Relaxed point defects in CdAl4Li2Te8 (C2)

Each is one defect in a periodic cell, named by the atoms that it adds and removes. Nearby atoms may have rearranged, and its site needn't be the most stable one. Unless it was free, the lattice is the bulk crystal's, which may come from another functional.

One Te vacancy (Al16Cd4Li8Te31, charge +2), relaxed in r2SCAN+rVV10:
59
Lattice="-8.91 0 8.8624 -8.8866 0 -8.9011 -0.0117 -11.7583 8.8817" pbc="T T T"
Te -8.842 -1.56 -6.562
Li -6.5 -2.94 -2.47
Te -8.935 -1.622 -2.482
Te -8.821 -7.245 -2.312
Al -11.241 -2.959 -2.291
Te -13.24 -1.32 -2.336
Te -4.353 -1.326 -2.309
Te -6.834 -4.356 -0.094
Cd -8.884 -11.739 0.014
Al -8.932 -6.074 -0.002
Cd -13.331 -5.837 0
Te -10.939 -4.288 -0.013
Al -13.394 -0.151 -0.039
Al -4.45 -0.156 -0.019
Al -11.044 -8.833 2.239
Al -6.084 -3.382 2.161
Al -15.496 -2.961 2.21
Te -13.292 -7.421 2.332
Te -4.399 -7.435 2.349
Te -9.002 -7.247 2.289
Te -13.494 -1.314 2.266
Te -4.622 -1.326 2.326
Li -6.79 -8.839 2.407
Li -11.435 -3.021 2.368
Li -2.336 -2.913 2.42
Te -15.632 -4.567 4.244
Te -11.207 -10.45 4.263
Te -6.773 -4.637 4.26
Al -8.905 -11.632 4.363
Al -13.32 -5.72 4.383
Al -4.439 -5.814 4.463
Te -6.622 -10.434 4.609
Te -2.183 -4.565 4.581
Te -11.011 -4.525 4.566
Li -11.035 -8.828 6.445
Li -6.514 -2.944 6.431
Li -2.165 -8.839 6.498
Te -13.376 -7.396 6.459
Te -8.941 -1.547 6.496
Al -15.632 -8.764 6.623
Al -6.764 -8.809 6.633
Te -4.499 -7.433 6.554
Te -8.825 -7.244 6.607
Al -11.242 -2.935 6.609
Cd -8.957 -11.408 8.305
Cd -13.304 -5.9 8.828
Te -6.823 -4.311 8.839
Te -15.445 -10.178 8.853
Te -11.344 -10.18 8.885
Te -6.543 -10.203 8.925
Te -2.394 -10.226 8.885
Al -8.904 -5.997 8.878
Te -10.986 -4.293 8.873
Al -11.017 -8.769 11.12
Te -9.002 -7.176 11.189
Li -6.819 -8.762 11.29
Te -11.291 -10.481 13.104
Te -6.633 -10.407 13.474
Al -9.003 -11.212 13.848

One Te vacancy (Al16Cd4Li8Te31, charge -2), relaxed in r2SCAN+rVV10:
59
Lattice="-8.91 0 8.8624 -8.8866 0 -8.9011 -0.0117 -11.7583 8.8817" pbc="T T T"
Te -8.828 -1.523 -6.585
Li -6.692 -2.825 -2.505
Te -8.776 -7.196 -2.331
Al -11.168 -2.825 -2.338
Te -9.009 -1.367 -2.279
Te -4.376 -1.351 -2.284
Te -13.304 -1.337 -2.301
Te -6.707 -4.391 -0.225
Al -8.837 -5.949 -0.067
Cd -13.289 -5.764 -0.064
Te -10.902 -4.211 -0.037
Al -13.27 -0.071 -0.03
Al -4.438 -0.082 0
Al -6.608 -2.819 1.927
Cd -8.425 -0.956 2.026
Al -11.003 -8.796 2.186
Te -8.973 -7.184 2.22
Al -15.497 -2.942 2.173
Te -4.384 -1.423 2.2
Te -13.481 -1.331 2.246
Te -13.281 -7.398 2.257
Te -4.43 -7.361 2.279
Li -6.778 -8.801 2.376
Li -2.245 -3.036 2.352
Li -11.21 -2.787 2.357
Te -6.763 -4.403 4.092
Te -11.174 -10.395 4.218
Te -15.607 -4.548 4.216
Al -13.303 -5.742 4.348
Al -8.915 -11.666 4.446
Al -4.546 -5.685 4.38
Te -11.033 -4.478 4.496
Te -6.643 -10.408 4.575
Te -2.209 -4.561 4.613
Te -9.022 -1.438 6.349
Te -13.308 -7.501 6.371
Li -6.653 -2.892 6.357
Li -2.18 -8.62 6.533
Te -4.631 -7.352 6.507
Li -10.962 -9.074 6.638
Al -15.646 -8.802 6.554
Te -8.843 -7.313 6.585
Al -11.214 -2.889 6.565
Al -6.816 -8.943 6.731
Cd -13.293 -5.936 8.718
Te -15.407 -10.17 8.826
Te -2.348 -10.153 8.823
Al -8.91 -6.055 8.842
Te -10.96 -4.336 8.784
Te -6.849 -4.311 8.808
Te -6.68 -10.43 8.916
Te -11.032 -10.491 9.026
Al -11.134 -8.864 11.088
Te -9.055 -7.253 11.13
Li -6.801 -8.846 11.174
Al -9.229 -11.481 13.08
Te -11.466 -10.197 13.287
Te -6.809 -10.386 13.431
Cd -8.897 -11.75 17.655

One Te vacancy (Al16Cd4Li8Te31, charge +1, atomic moments summing to 0.4 μB), relaxed in r2SCAN+rVV10:
59
Lattice="-8.91 0 8.8624 -8.8866 0 -8.9011 -0.0117 -11.7583 8.8817" pbc="T T T"
Te -8.871 -1.58 -6.547
Te -8.932 -1.629 -2.478
Li -6.494 -2.979 -2.433
Te -8.844 -7.306 -2.324
Al -11.243 -2.969 -2.297
Te -13.235 -1.317 -2.326
Te -4.356 -1.329 -2.291
Te -6.898 -4.318 -0.076
Cd -8.894 -11.743 0.039
Al -8.904 -6.055 -0.042
Cd -13.346 -5.857 -0.013
Cd -4.469 -5.817 0.044
Te -10.961 -4.313 -0.029
Al -13.394 -0.15 -0.031
Al -4.439 -0.178 0.024
Al -11.033 -8.827 2.231
Al -5.567 -3.682 2.164
Al -15.514 -2.967 2.214
Te -13.293 -7.425 2.338
Te -9.001 -7.234 2.258
Li -11.4 -3.013 2.347
Te -13.498 -1.332 2.266
Li -6.803 -8.839 2.399
Te -4.412 -7.466 2.364
Li -2.457 -2.87 2.406
Te -4.688 -1.233 2.355
Te -15.634 -4.57 4.25
Te -11.19 -10.428 4.272
Te -6.812 -4.58 4.27
Al -8.905 -11.639 4.373
Al -4.518 -5.76 4.43
Al -13.32 -5.728 4.396
Te -6.627 -10.429 4.601
Te -11.015 -4.515 4.553
Te -2.222 -4.548 4.562
Li -11.049 -8.809 6.449
Li -6.517 -2.934 6.416
Li -2.205 -8.884 6.471
Te -13.375 -7.363 6.501
Te -4.497 -7.422 6.529
Te -8.941 -1.521 6.512
Al -15.615 -8.767 6.604
Al -6.756 -8.796 6.626
Te -8.831 -7.248 6.602
Al -11.236 -2.927 6.604
Cd -8.946 -11.4 8.301
Te -15.445 -10.182 8.845
Te -6.828 -4.308 8.838
Te -11.345 -10.179 8.884
Te -6.532 -10.194 8.901
Te -2.394 -10.22 8.882
Al -8.915 -5.988 8.866
Te -10.985 -4.289 8.859
Al -11.03 -8.768 11.123
Te -9.009 -7.174 11.179
Li -6.824 -8.773 11.274
Te -11.279 -10.519 13.077
Te -6.605 -10.412 13.464
Al -8.984 -11.15 13.9

One Al vacancy (Al15Cd4Li8Te32, charge -3), relaxed in r2SCAN+rVV10:
59
Lattice="-8.91 0 8.8624 -8.8866 0 -8.9011 -0.0117 -11.7583 8.8817" pbc="T T T"
Te -8.818 -1.513 -6.549
Te -8.968 -1.591 -2.372
Te -8.754 -7.189 -2.284
Te -13.278 -1.36 -2.276
Te -4.376 -1.353 -2.287
Li -6.557 -3.029 -2.221
Al -11.269 -3.013 -2.133
Cd -4.584 -5.78 -0.058
Te -10.823 -4.469 -0.074
Cd -8.898 -11.652 -0.022
Cd -13.211 -5.786 0.017
Te -6.969 -4.452 0.044
Al -13.404 -0.098 -0.027
Al -4.4 -0.097 -0.017
Cd -8.9 -0.03 -0.021
Al -6.521 -3.003 2.104
Li -11.233 -3.022 2.178
Al -15.472 -2.937 2.241
Te -13.423 -1.352 2.245
Te -4.52 -1.343 2.24
Te -13.311 -7.442 2.349
Te -4.413 -7.404 2.334
Te -9.054 -7.216 2.287
Te -8.825 -1.583 2.331
Al -10.945 -8.779 2.379
Li -6.923 -8.764 2.383
Li -2.318 -2.94 2.362
Te -11.258 -10.524 4.322
Te -15.628 -4.508 4.296
Te -6.706 -4.486 4.27
Al -13.353 -5.768 4.407
Al -4.456 -5.743 4.429
Al -8.94 -11.645 4.471
Te -11.08 -4.507 4.522
Te -6.646 -10.434 4.578
Te -2.207 -4.488 4.591
Al -15.778 -8.758 6.448
Li -11.021 -8.823 6.441
Li -1.984 -8.754 6.477
Te -13.402 -7.436 6.467
Te -4.501 -7.407 6.518
Li -6.592 -2.949 6.504
Te -8.981 -1.519 6.505
Al -6.758 -8.795 6.593
Te -8.812 -7.204 6.561
Al -11.237 -2.939 6.58
Te -6.551 -10.199 8.848
Te -15.437 -10.137 8.79
Te -11.006 -4.349 8.827
Te -11.275 -10.2 8.868
Te -2.389 -10.144 8.93
Al -8.911 -6.025 8.866
Te -6.814 -4.357 8.9
Al -11.071 -8.801 11.126
Te -9.016 -7.215 11.166
Li -6.799 -8.829 11.279
Te -11.184 -10.428 13.151
Al -8.891 -11.643 13.256
Te -6.58 -10.511 13.413

One Al vacancy (Al15Cd4Li8Te32, charge -2, atomic moments summing to 0.5 μB), loosely relaxed in r2SCAN+rVV10:
59
Lattice="-8.91 0 8.8624 -8.8866 0 -8.9011 -0.0117 -11.7583 8.8817" pbc="T T T"
Te -8.839 -1.531 -6.53
Te -8.973 -1.56 -2.406
Li -6.554 -2.991 -2.259
Te -4.356 -1.378 -2.315
Te -13.276 -1.306 -2.347
Al -11.277 -2.97 -2.205
Te -8.807 -7.263 -1.757
Te -10.869 -4.344 -0.09
Cd -8.902 -11.717 -0.022
Cd -13.218 -5.736 -0.006
Cd -4.582 -5.729 -0.027
Al -13.368 -0.172 -0.03
Al -4.441 -0.186 -0.009
Cd -8.904 -0.053 -0.022
Te -6.926 -4.319 0.058
Te -9 -7.28 1.708
Al -10.96 -8.8 2.208
Li -11.226 -2.995 2.219
Al -6.514 -2.958 2.179
Te -13.275 -7.418 2.313
Te -4.402 -7.393 2.324
Al -15.499 -2.961 2.267
Te -13.442 -1.382 2.264
Te -4.516 -1.305 2.322
Li -6.849 -8.769 2.357
Li -2.339 -2.957 2.384
Te -8.822 -1.553 2.363
Te -11.172 -10.376 4.279
Te -15.648 -4.557 4.32
Te -6.735 -4.539 4.269
Al -8.909 -11.617 4.446
Al -13.357 -5.782 4.412
Al -4.459 -5.755 4.436
Te -11.065 -4.561 4.502
Te -6.626 -10.394 4.554
Te -2.184 -4.543 4.595
Li -11.057 -8.808 6.502
Li -2.059 -8.773 6.508
Te -13.442 -7.414 6.51
Te -4.513 -7.401 6.539
Li -6.563 -2.956 6.481
Te -8.958 -1.534 6.484
Al -15.761 -8.791 6.613
Al -6.753 -8.813 6.613
Te -8.821 -7.241 6.586
Al -11.21 -2.961 6.553
Te -6.548 -10.243 8.845
Te -10.994 -4.329 8.823
Te -15.408 -10.236 8.856
Te -11.281 -10.239 8.88
Te -2.427 -10.245 8.869
Al -8.91 -6.002 8.864
Te -6.825 -4.33 8.9
Al -11.074 -8.811 11.113
Te -9.004 -7.243 11.14
Li -6.767 -8.816 11.226
Te -11.2 -10.394 13.169
Al -8.914 -11.614 13.278
Te -6.65 -10.38 13.452

One interstitial Te atom (Al16Cd4Li8Te33, charge -2), relaxed in r2SCAN+rVV10:
61
Lattice="-8.91 0 8.8624 -8.8866 0 -8.9011 -0.0117 -11.7583 8.8817" pbc="T T T"
Te -8.887 -1.471 -6.542
Te -8.709 -7.404 -2.663
Te -8.957 -1.597 -2.455
Al -11.126 -3.17 -2.399
Li -6.56 -2.96 -2.399
Te -13.181 -1.562 -2.343
Te -4.359 -1.358 -2.288
Al -8.622 -6.336 -0.333
Te -10.573 -4.676 -0.336
Te -6.678 -4.494 -0.116
Cd -8.882 -0.132 -0.014
Al -4.491 -0.071 -0.032
Cd -13.325 -5.525 0.074
Al -13.238 -0.654 0.153
Te -12.773 -2.982 1.484
Te -8.786 -7.481 2.017
Al -6.628 -3.087 2.138
Li -6.666 -9.33 2.194
Al -11.009 -8.796 2.192
Te -4.612 -1.444 2.164
Te -4.426 -7.645 2.348
Te -13.218 -7.312 2.3
Al -15.246 -2.593 2.298
Te -8.93 -1.782 2.278
Li -2.349 -2.861 2.421
Te -14.233 -0.068 2.512
Li -12.099 -1.483 3.732
Te -11.312 -10.395 4.227
Te -6.75 -4.647 4.208
Te -15.622 -4.408 4.216
Al -8.726 -0.052 4.298
Al -9.032 -11.6 4.44
Al -4.478 -5.874 4.378
Al -13.33 -5.62 4.386
Te -2.175 -4.682 4.386
Te -11.063 -4.371 4.585
Te -6.92 -10.169 4.848
Al -15.593 -8.98 6.266
Te -13.382 -7.434 6.352
Li -11.05 -8.909 6.5
Li -2.2 -8.794 6.455
Li -6.566 -3.121 6.499
Te -8.907 -1.562 6.515
Te -4.606 -7.323 6.616
Te -9.01 -7.098 6.637
Al -11.186 -2.949 6.705
Al -6.941 -8.609 6.852
Te -15.306 -10.305 8.447
Cd -17.719 -11.651 8.834
Te -11.305 -10.441 8.822
Te -2.398 -10.203 8.846
Cd -13.295 -6.099 8.838
Al -9.035 -5.911 8.918
Te -6.61 -10.189 8.964
Te -11.129 -4.295 8.967
Te -7.037 -4.259 8.967
Al -11.045 -9.001 11.017
Te -9.053 -7.344 11.083
Li -6.718 -8.728 11.264
Te -6.455 -10.61 13.17
Te -11.005 -10.529 13.15

One interstitial Te atom (Al16Cd4Li8Te33, charge -1, atomic moments summing to 0.6 μB), relaxed in r2SCAN+rVV10:
61
Lattice="-8.91 0 8.8624 -8.8866 0 -8.9011 -0.0117 -11.7583 8.8817" pbc="T T T"
Te -8.9 -1.561 -6.568
Te -8.716 -7.353 -2.57
Al -11.194 -3.113 -2.39
Li -6.574 -2.98 -2.431
Te -8.977 -1.619 -2.437
Te -13.218 -1.477 -2.404
Te -4.358 -1.385 -2.276
Te -10.731 -4.633 -0.271
Al -8.697 -6.282 -0.232
Cd -13.352 -5.735 -0.053
Te -6.737 -4.455 -0.099
Al -13.294 -0.459 0.049
Cd -8.897 -0.134 -0.011
Al -4.479 -0.09 -0.025
Te -12.665 -2.737 1.41
Te -8.842 -7.417 2.106
Li -6.71 -9.2 2.215
Al -11.017 -8.817 2.199
Al -6.606 -3.058 2.162
Al -15.272 -2.713 2.224
Te -4.597 -1.416 2.198
Te -4.414 -7.61 2.332
Te -13.226 -7.326 2.296
Te -8.904 -1.75 2.299
Li -2.379 -2.912 2.422
Te -14.201 -0.244 2.595
Li -11.963 -1.502 3.806
Te -11.305 -10.424 4.223
Te -6.747 -4.645 4.212
Te -15.597 -4.449 4.176
Al -8.729 -0.021 4.317
Al -9.048 -11.675 4.404
Al -4.473 -5.862 4.371
Al -13.309 -5.65 4.386
Te -2.17 -4.683 4.443
Te -11.064 -4.367 4.543
Te -6.92 -10.241 4.77
Al -15.594 -8.934 6.341
Te -13.365 -7.434 6.378
Li -11.024 -8.903 6.472
Li -2.149 -8.819 6.469
Te -4.585 -7.434 6.527
Li -6.559 -3.074 6.453
Te -8.917 -1.573 6.508
Te -8.963 -7.11 6.619
Al -11.188 -2.974 6.693
Al -6.93 -8.676 6.797
Te -15.35 -10.292 8.542
Cd -17.759 -11.715 8.843
Te -11.295 -10.381 8.826
Te -2.389 -10.212 8.849
Cd -13.327 -6.045 8.833
Te -6.609 -10.214 8.935
Al -8.984 -5.941 8.915
Te -6.921 -4.3 8.916
Te -11.085 -4.322 8.95
Al -11.029 -8.956 11.031
Te -9.023 -7.314 11.113
Li -6.718 -8.753 11.249
Te -11.012 -10.504 13.15
Te -6.471 -10.559 13.24

One interstitial Li atom (Al16Cd4Li9Te32, charge +1), relaxed in r2SCAN+rVV10:
61
Lattice="-8.91 0 8.8624 -8.8866 0 -8.9011 -0.0117 -11.7583 8.8817" pbc="T T T"
Te -8.831 -1.544 -6.545
Li -6.634 -3.017 -2.392
Te -8.95 -1.544 -2.385
Te -8.782 -7.207 -2.307
Al -11.22 -2.943 -2.297
Te -13.253 -1.337 -2.349
Te -4.404 -1.483 -2.158
Te -10.971 -4.327 -0.052
Al -13.352 -0.099 -0.087
Al -8.897 -6.016 -0.015
Cd -13.343 -5.864 -0.021
Te -6.823 -4.328 0.006
Al -4.449 -0.097 0.053
Te -13.393 -1.492 2.121
Al -11.041 -8.819 2.241
Al -15.524 -2.991 2.221
Li -6.8 -8.741 2.299
Te -13.305 -7.427 2.327
Te -4.401 -7.406 2.349
Te -9.019 -7.207 2.278
Al -6.578 -2.944 2.253
Te -8.847 -1.543 2.335
Te -4.546 -1.34 2.313
Li -11.153 -3.021 2.35
Li -2.342 -2.939 2.395
Te -11.234 -10.43 4.269
Te -15.65 -4.568 4.263
Te -6.757 -4.551 4.282
Al -8.973 -11.657 4.421
Al -13.354 -5.762 4.408
Al -4.457 -5.724 4.427
Li -13.357 -0.002 4.404
Te -6.762 -10.289 4.525
Te -11.062 -4.566 4.562
Te -2.158 -4.553 4.576
Li -11.012 -8.826 6.457
Te -13.398 -7.431 6.483
Te -4.509 -7.408 6.501
Li -6.56 -2.945 6.467
Te -8.959 -1.547 6.497
Al -15.666 -8.816 6.581
Al -6.776 -8.763 6.65
Li -2.109 -8.745 6.56
Te -8.83 -7.205 6.575
Al -11.183 -2.985 6.601
Te -15.448 -10.201 8.843
Cd -13.361 -5.865 8.832
Cd -8.91 -11.753 8.857
Cd -0.012 -11.754 8.878
Te -11.274 -10.201 8.859
Te -6.55 -10.197 8.862
Te -2.375 -10.202 8.878
Al -8.914 -6.004 8.864
Te -10.99 -4.319 8.871
Te -6.836 -4.325 8.854
Al -11.049 -8.768 11.072
Te -8.996 -7.212 11.149
Li -6.8 -8.822 11.267
Te -11.068 -10.293 13.195
Al -8.852 -11.659 13.297
Te -6.593 -10.428 13.454

One interstitial Cd atom (Al16Cd5Li8Te32, charge +2), relaxed in r2SCAN+rVV10:
61
Lattice="-8.91 0 8.8624 -8.8866 0 -8.9011 -0.0117 -11.7583 8.8817" pbc="T T T"
Te -8.831 -1.54 -6.581
Li -6.712 -3.064 -2.434
Te -8.956 -1.531 -2.421
Te -13.264 -1.331 -2.372
Te -8.764 -7.177 -2.344
Al -11.229 -2.936 -2.338
Te -4.445 -1.542 -2.163
Te -10.983 -4.319 -0.096
Al -13.36 -0.065 -0.134
Al -8.906 -6.001 -0.046
Cd -13.355 -5.846 -0.044
Te -6.842 -4.305 -0.016
Al -4.46 -0.051 0.02
Te -13.365 -1.542 2.059
Al -11.057 -8.813 2.197
Li -6.814 -8.677 2.177
Te -9.045 -7.192 2.245
Al -15.551 -3.013 2.199
Al -6.593 -2.911 2.219
Te -13.326 -7.436 2.283
Te -4.431 -7.362 2.304
Li -11.099 -3.062 2.318
Te -8.868 -1.509 2.291
Te -4.556 -1.313 2.26
Li -2.358 -2.921 2.362
Te -11.25 -10.418 4.233
Te -15.663 -4.591 4.225
Te -6.784 -4.518 4.243
Al -9.014 -11.677 4.379
Cd -4.478 -11.694 4.401
Te -6.843 -10.182 4.448
Al -13.366 -5.785 4.368
Al -4.479 -5.675 4.382
Te -11.067 -4.595 4.514
Te -2.165 -4.539 4.533
Li -11.015 -8.82 6.421
Li -6.578 -2.922 6.429
Al -15.668 -8.808 6.548
Te -13.4 -7.433 6.454
Te -4.519 -7.363 6.457
Te -8.846 -7.176 6.536
Al -11.168 -3.013 6.538
Te -8.983 -1.538 6.451
Al -6.776 -8.695 6.638
Li -2.12 -8.643 6.593
Cd -8.929 -11.73 8.812
Te -15.468 -10.206 8.808
Te -11.289 -10.18 8.829
Te -6.569 -10.18 8.802
Te -2.375 -10.192 8.825
Al -8.926 -5.976 8.825
Cd -13.381 -5.832 8.775
Te -11.006 -4.293 8.83
Te -6.842 -4.299 8.81
Cd -8.925 -0.001 8.819
Al -11.085 -8.697 10.997
Te -9.006 -7.189 11.107
Li -6.819 -8.82 11.215
Te -11.022 -10.177 13.191
Al -8.843 -11.662 13.261
Te -6.603 -10.414 13.411

One interstitial Al atom (Al17Cd4Li8Te32, charge +3), relaxed in r2SCAN+rVV10:
61
Lattice="-8.91 0 8.8624 -8.8866 0 -8.9011 -0.0117 -11.7583 8.8817" pbc="T T T"
Te -8.805 -1.552 -6.591
Te -8.752 -7.173 -2.353
Li -6.671 -3.043 -2.449
Te -8.92 -1.528 -2.408
Al -11.209 -2.915 -2.329
Te -4.394 -1.452 -2.291
Te -13.264 -1.328 -2.299
Al -8.876 -5.981 -0.055
Te -10.96 -4.298 -0.088
Al -13.34 -0.008 -0.101
Cd -13.307 -5.855 -0.022
Te -6.796 -4.293 -0.044
Al -11.009 -8.801 2.191
Li -6.782 -8.678 2.204
Te -9.002 -7.175 2.242
Al -6.546 -2.908 2.197
Te -13.361 -1.464 2.185
Te -4.516 -1.295 2.193
Te -13.301 -7.466 2.285
Te -4.427 -7.343 2.305
Li -11.083 -3.057 2.324
Al -15.549 -3.04 2.252
Li -2.342 -2.919 2.34
Te -8.843 -1.534 2.274
Te -11.136 -10.404 4.238
Te -6.74 -4.501 4.229
Te -15.65 -4.626 4.257
Al -8.939 -11.717 4.374
Al -13.346 -5.817 4.365
Al -4.433 -5.647 4.378
Te -6.664 -10.266 4.468
Te -11.047 -4.623 4.493
Te -2.128 -4.502 4.533
Li -10.952 -8.798 6.421
Te -13.372 -7.477 6.436
Li -6.541 -2.968 6.448
Al -15.664 -8.81 6.547
Te -4.452 -7.337 6.457
Te -8.771 -7.163 6.519
Al -11.125 -3.047 6.508
Te -8.952 -1.573 6.46
Li -2.09 -8.663 6.569
Al -6.69 -8.669 6.654
Cd -13.369 -5.866 8.741
Cd -8.892 -11.727 8.817
Te -15.463 -10.185 8.825
Te -11.251 -10.17 8.825
Te -6.547 -10.152 8.808
Te -2.327 -10.175 8.813
Al -8.896 -5.989 8.836
Te -11.001 -4.309 8.81
Cd -8.896 -0.009 8.81
Al -4.443 -11.746 8.868
Te -6.797 -4.308 8.855
Al -11.111 -8.692 10.98
Te -9.027 -7.196 11.135
Li -6.824 -8.802 11.233
Te -11.133 -10.275 13.177
Al -13.354 -11.723 13.256
Al -8.856 -11.731 13.263
Te -6.659 -10.421 13.406

One interstitial Al atom (Al17Cd4Li8Te32, charge +2, atomic moments summing to 0.4 μB), relaxed in r2SCAN+rVV10:
61
Lattice="-8.91 0 8.8624 -8.8866 0 -8.9011 -0.0117 -11.7583 8.8817" pbc="T T T"
Te -8.802 -1.535 -6.599
Te -13.244 -1.308 -2.567
Li -6.626 -3.01 -2.435
Al -11.217 -2.921 -2.393
Te -8.922 -1.536 -2.425
Te -8.795 -7.146 -2.342
Te -4.398 -1.427 -2.034
Al -13.359 -0.06 -0.327
Al -8.878 -5.935 -0.054
Te -10.969 -4.255 -0.108
Cd -13.297 -5.841 -0.037
Te -6.788 -4.258 -0.015
Al -4.418 -0.052 0.218
Te -13.379 -1.427 1.932
Al -10.982 -8.76 2.204
Li -6.789 -8.737 2.214
Te -8.975 -7.143 2.235
Al -15.51 -2.987 2.174
Te -13.278 -7.423 2.295
Te -4.438 -7.371 2.293
Li -11.141 -3.005 2.313
Al -6.549 -2.921 2.27
Te -8.844 -1.536 2.295
Li -2.327 -2.935 2.355
Te -4.519 -1.316 2.45
Te -11.092 -10.366 4.242
Te -15.631 -4.545 4.217
Te -6.76 -4.562 4.265
Al -8.89 -11.689 4.374
Al -13.344 -5.76 4.367
Al -4.441 -5.696 4.386
Al -13.326 -0.231 4.379
Te -6.601 -10.316 4.487
Te -2.123 -4.564 4.514
Te -11.061 -4.545 4.521
Li -10.968 -8.765 6.428
Te -13.398 -7.427 6.433
Li -6.543 -2.927 6.421
Al -15.695 -8.762 6.537
Te -4.44 -7.374 6.477
Te -8.738 -7.223 6.528
Te -8.968 -1.54 6.468
Li -2.09 -8.742 6.567
Al -11.172 -2.989 6.568
Al -6.662 -8.753 6.672
Cd -8.899 -11.74 8.818
Te -15.444 -10.176 8.765
Te -11.264 -10.197 8.775
Al -8.884 -6.008 8.82
Cd -13.368 -5.843 8.767
Te -10.977 -4.327 8.824
Te -6.798 -4.317 8.815
Te -6.537 -10.192 8.87
Te -2.35 -10.18 8.88
Al -11.126 -8.749 10.965
Te -9.044 -7.226 11.108
Li -6.809 -8.764 11.219
Te -11.183 -10.307 13.147
Al -8.903 -11.693 13.262
Te -6.704 -10.368 13.399
Cd -8.906 -11.725 17.698

Te in place of one Li atom (Al16Cd4Li7Te33, charge +1), relaxed in r2SCAN+rVV10:
60
Lattice="-8.91 0 8.8624 -8.8866 0 -8.9011 -0.0117 -11.7583 8.8817" pbc="T T T"
Te -8.84 -1.563 -6.599
Li -6.554 -2.992 -2.429
Te -8.926 -1.566 -2.375
Te -13.253 -1.357 -2.379
Te -8.788 -7.275 -2.346
Al -11.215 -2.934 -2.29
Te -4.394 -1.34 -2.232
Al -8.904 -6.001 -0.115
Al -13.388 -0.152 -0.095
Te -10.992 -4.328 -0.05
Te -6.821 -4.341 -0.024
Al -4.451 -0.119 0.05
Al -11.122 -8.868 2.214
Al -15.483 -2.968 2.192
Al -6.575 -2.938 2.233
Te -13.464 -1.354 2.206
Te -13.33 -7.413 2.318
Te -4.193 -7.282 2.32
Te -9.337 -6.944 2.314
Li -11.261 -2.941 2.347
Te -8.858 -1.584 2.312
Te -4.521 -1.376 2.304
Li -2.33 -2.983 2.38
Te -6.852 -8.364 3.104
Te -15.672 -4.567 4.228
Te -11.172 -10.43 4.276
Te -6.736 -4.542 4.265
Al -8.96 -11.741 4.39
Al -13.367 -5.731 4.392
Al -4.423 -5.679 4.482
Te -11.109 -4.484 4.58
Te -2.114 -4.544 4.599
Te -6.563 -10.657 4.805
Te -13.397 -7.471 6.402
Al -15.655 -8.895 6.508
Li -2.105 -8.855 6.456
Li -10.992 -8.818 6.465
Te -4.491 -7.451 6.477
Te -8.798 -7.228 6.537
Li -6.581 -2.941 6.467
Te -8.956 -1.528 6.495
Al -11.227 -2.89 6.613
Al -6.76 -8.813 6.705
Cd -13.378 -5.862 8.681
Cd -17.722 -11.695 8.818
Te -15.385 -10.156 8.778
Te -11.281 -10.244 8.812
Al -8.932 -6.021 8.829
Cd -4.465 -5.891 8.839
Te -6.84 -4.352 8.841
Te -11.011 -4.329 8.832
Cd -8.889 -11.75 8.865
Te -2.357 -10.216 8.867
Te -6.539 -10.179 8.96
Al -10.971 -8.948 11.075
Te -9.059 -7.207 11.134
Li -6.836 -8.748 11.295
Te -11.213 -10.483 13.135
Al -8.906 -11.666 13.266
Te -6.624 -10.465 13.357

Te in place of one Li atom (Al16Cd4Li7Te33, charge +3), relaxed in r2SCAN+rVV10:
60
Lattice="-8.91 0 8.8624 -8.8866 0 -8.9011 -0.0117 -11.7583 8.8817" pbc="T T T"
Te -8.837 -1.568 -6.543
Li -6.53 -2.994 -2.436
Te -8.894 -1.571 -2.382
Te -13.227 -1.368 -2.35
Te -8.855 -7.175 -2.298
Al -11.181 -2.948 -2.282
Te -4.366 -1.354 -2.273
Al -8.895 -5.901 -0.063
Cd -13.355 -5.855 -0.026
Te -10.998 -4.285 0.015
Te -6.81 -4.279 0.008
Al -13.242 -0.247 -0.027
Al -4.458 -0.149 0.019
Cd -0.145 -0.098 -0.012
Cd -8.894 -0.023 -0.016
Al -11.121 -8.913 2.241
Al -15.479 -2.974 2.214
Te -6.719 -8.825 2.303
Te -13.285 -7.412 2.328
Te -4.163 -7.253 2.347
Al -6.574 -2.905 2.276
Te -13.483 -1.313 2.296
Te -4.545 -1.309 2.327
Te -9.137 -7.092 2.352
Li -11.252 -2.876 2.392
Li -2.363 -2.933 2.396
Te -8.846 -1.539 2.35
Te -15.678 -4.582 4.238
Te -11.201 -10.443 4.308
Te -6.807 -4.559 4.276
Al -8.971 -11.714 4.416
Al -13.366 -5.717 4.39
Te -11.073 -4.54 4.52
Al -4.499 -5.636 4.569
Te -2.162 -4.554 4.585
Te -6.582 -10.526 4.752
Te -13.39 -7.416 6.449
Li -11.001 -8.811 6.466
Li -2.112 -8.83 6.457
Al -15.692 -8.685 6.454
Te -4.495 -7.425 6.516
Li -6.555 -2.966 6.478
Te -8.938 -1.58 6.478
Te -8.837 -7.187 6.558
Al -11.21 -2.935 6.564
Al -6.784 -8.715 6.731
Te -15.474 -10.379 8.558
Cd -13.363 -5.771 8.705
Te -11.28 -10.228 8.82
Te -10.995 -4.281 8.847
Te -6.557 -10.215 8.877
Te -2.4 -10.186 8.855
Al -8.935 -5.99 8.858
Te -6.838 -4.332 8.859
Al -10.938 -8.994 11.106
Te -9.084 -7.197 11.169
Li -6.814 -8.806 11.281
Te -11.221 -10.485 13.177
Al -8.906 -11.644 13.311
Te -6.599 -10.45 13.478
